Relaxed structures from a DFT study of Ga on Cu's site in Cu (Fm-3m)

They can include metastable forms and reference structures, such as a clean host or a free molecule. Learned potentials proposed many of the starting structures, and made any amorphous part.

A periodic cell (Cu215Ga), relaxed in r2SCAN:
216
Lattice="0 10.7276 10.7276 10.7276 0 10.7276 10.7276 10.7276 0" pbc="T T T"
Ga 0 0 0
Cu 1.803 1.803 0
Cu 3.581 3.581 0
Cu 5.364 5.364 0
Cu 7.147 7.147 0
Cu 8.924 8.924 0
Cu 1.803 0 1.803
Cu 0 1.803 1.803
Cu 3.581 1.792 1.792
Cu 1.792 3.581 1.792
Cu 5.365 3.577 1.789
Cu 3.577 5.365 1.789
Cu 7.15 5.362 1.789
Cu 8.936 7.147 1.792
Cu 5.362 7.15 1.789
Cu 7.147 8.936 1.792
Cu 10.728 8.924 1.803
Cu 8.924 10.728 1.803
Cu 3.581 0 3.581
Cu 1.792 1.792 3.581
Cu 5.365 1.789 3.577
Cu 0 3.581 3.581
Cu 3.579 3.579 3.579
Cu 7.152 3.576 3.576
Cu 1.789 5.365 3.577
Cu 5.364 5.364 3.577
Cu 8.938 5.362 3.577
Cu 7.149 7.149 3.579
Cu 10.728 7.147 3.581
Cu 3.576 7.152 3.576
Cu 5.362 8.938 3.577
Cu 8.936 8.936 3.581
Cu 7.147 10.728 3.581
Cu 10.728 10.728 3.587
Cu 5.364 0 5.364
Cu 3.577 1.789 5.365
Cu 7.15 1.789 5.362
Cu 1.789 3.577 5.365
Cu 5.364 3.577 5.364
Cu 8.938 3.577 5.362
Cu 0 5.364 5.364
Cu 3.577 5.364 5.364
Cu 7.151 5.364 5.364
Cu 10.728 5.364 5.364
Cu 1.789 7.15 5.362
Cu 5.364 7.151 5.364
Cu 8.938 7.15 5.365
Cu 12.517 7.15 5.365
Cu 3.577 8.938 5.362
Cu 7.15 8.938 5.365
Cu 10.728 8.937 5.365
Cu 14.305 8.938 5.365
Cu 5.364 10.728 5.364
Cu 8.937 10.728 5.365
Cu 12.518 10.728 5.365
Cu 7.15 12.517 5.365
Cu 10.728 12.518 5.365
Cu 8.938 14.305 5.365
Cu 7.147 0 7.147
Cu 8.936 1.792 7.147
Cu 7.149 3.579 7.149
Cu 10.728 3.581 7.147
Cu 0 7.147 7.147
Cu 3.579 7.149 7.149
Cu 1.792 8.936 7.147
Cu 3.581 10.728 7.147
Cu 5.362 1.789 7.15
Cu 3.576 3.576 7.152
Cu 1.789 5.362 7.15
Cu 5.364 5.364 7.151
Cu 8.938 5.365 7.15
Cu 12.517 5.365 7.15
Cu 7.152 7.152 7.152
Cu 10.728 7.152 7.152
Cu 14.304 7.152 7.152
Cu 5.365 8.938 7.15
Cu 8.939 8.939 7.152
Cu 12.516 8.939 7.152
Cu 16.09 8.938 7.15
Cu 7.152 10.728 7.152
Cu 10.728 10.728 7.151
Cu 14.304 10.728 7.152
Cu 5.365 12.517 7.15
Cu 8.939 12.516 7.152
Cu 12.516 12.516 7.152
Cu 7.152 14.304 7.152
Cu 10.728 14.304 7.152
Cu 8.938 16.09 7.15
Cu 8.924 0 8.924
Cu 7.147 1.792 8.936
Cu 10.728 1.803 8.924
Cu 5.362 3.577 8.938
Cu 8.936 3.581 8.936
Cu 3.577 5.362 8.938
Cu 7.15 5.365 8.938
Cu 10.728 5.365 8.937
Cu 14.305 5.365 8.938
Cu 1.792 7.147 8.936
Cu 5.365 7.15 8.938
Cu 8.939 7.152 8.939
Cu 12.516 7.152 8.939
Cu 16.09 7.15 8.938
Cu 0 8.924 8.924
Cu 3.581 8.936 8.936
Cu 7.152 8.939 8.939
Cu 10.728 8.94 8.94
Cu 14.303 8.939 8.939
Cu 1.803 10.728 8.924
Cu 5.365 10.728 8.937
Cu 8.94 10.728 8.94
Cu 12.515 10.728 8.94
Cu 16.09 10.728 8.937
Cu 7.152 12.516 8.939
Cu 10.728 12.515 8.94
Cu 14.303 12.516 8.939
Cu 5.365 14.305 8.938
Cu 8.939 14.303 8.939
Cu 12.516 14.303 8.939
Cu 7.15 16.09 8.938
Cu 10.728 16.09 8.937
Cu 8.924 1.803 10.728
Cu 7.147 3.581 10.728
Cu 10.728 3.587 10.728
Cu 5.364 5.364 10.728
Cu 8.937 5.365 10.728
Cu 12.518 5.365 10.728
Cu 3.581 7.147 10.728
Cu 7.152 7.152 10.728
Cu 10.728 7.151 10.728
Cu 14.304 7.152 10.728
Cu 1.803 8.924 10.728
Cu 5.365 8.937 10.728
Cu 8.94 8.94 10.728
Cu 12.515 8.94 10.728
Cu 16.09 8.937 10.728
Cu 3.587 10.728 10.728
Cu 7.151 10.728 10.728
Cu 10.728 10.728 10.728
Cu 14.304 10.728 10.728
Cu 17.868 10.728 10.728
Cu 5.365 12.518 10.728
Cu 8.94 12.515 10.728
Cu 12.515 12.515 10.728
Cu 16.09 12.518 10.728
Cu 7.152 14.304 10.728
Cu 10.728 14.304 10.728
Cu 14.304 14.304 10.728
Cu 8.937 16.09 10.728
Cu 12.518 16.09 10.728
Cu 10.728 17.868 10.728
Cu 7.15 5.365 12.517
Cu 10.728 5.365 12.518
Cu 5.365 7.15 12.517
Cu 8.939 7.152 12.516
Cu 12.516 7.152 12.516
Cu 7.152 8.939 12.516
Cu 10.728 8.94 12.515
Cu 14.303 8.939 12.516
Cu 5.365 10.728 12.518
Cu 8.94 10.728 12.515
Cu 12.515 10.728 12.515
Cu 16.09 10.728 12.518
Cu 7.152 12.516 12.516
Cu 10.728 12.515 12.515
Cu 14.303 12.516 12.516
Cu 17.874 12.52 12.52
Cu 8.939 14.303 12.516
Cu 12.516 14.303 12.516
Cu 16.09 14.305 12.517
Cu 19.663 14.308 12.52
Cu 10.728 16.09 12.518
Cu 14.305 16.09 12.517
Cu 12.52 17.874 12.52
Cu 14.308 19.663 12.52
Cu 8.938 5.365 14.305
Cu 7.152 7.152 14.304
Cu 10.728 7.152 14.304
Cu 5.365 8.938 14.305
Cu 8.939 8.939 14.303
Cu 12.516 8.939 14.303
Cu 7.152 10.728 14.304
Cu 10.728 10.728 14.304
Cu 14.304 10.728 14.304
Cu 8.939 12.516 14.303
Cu 12.516 12.516 14.303
Cu 16.09 12.517 14.305
Cu 19.663 12.52 14.308
Cu 10.728 14.304 14.304
Cu 14.304 14.304 14.304
Cu 17.876 14.306 14.306
Cu 12.517 16.09 14.305
Cu 16.091 16.091 14.304
Cu 14.306 17.876 14.306
Cu 12.52 19.663 14.308
Cu 8.938 7.15 16.09
Cu 7.15 8.938 16.09
Cu 10.728 8.937 16.09
Cu 8.937 10.728 16.09
Cu 12.518 10.728 16.09
Cu 10.728 12.518 16.09
Cu 14.305 12.517 16.09
Cu 12.517 14.305 16.09
Cu 16.091 14.304 16.091
Cu 14.304 16.091 16.091
Cu 17.878 16.091 16.091
Cu 16.091 17.878 16.091
Cu 10.728 10.728 17.868
Cu 12.52 12.52 17.874
Cu 14.306 14.306 17.876
Cu 16.091 16.091 17.878
Cu 17.876 17.876 17.876
Cu 19.663 19.663 17.874
Cu 14.308 12.52 19.663
Cu 12.52 14.308 19.663
Cu 19.663 17.874 19.663
Cu 17.874 19.663 19.663
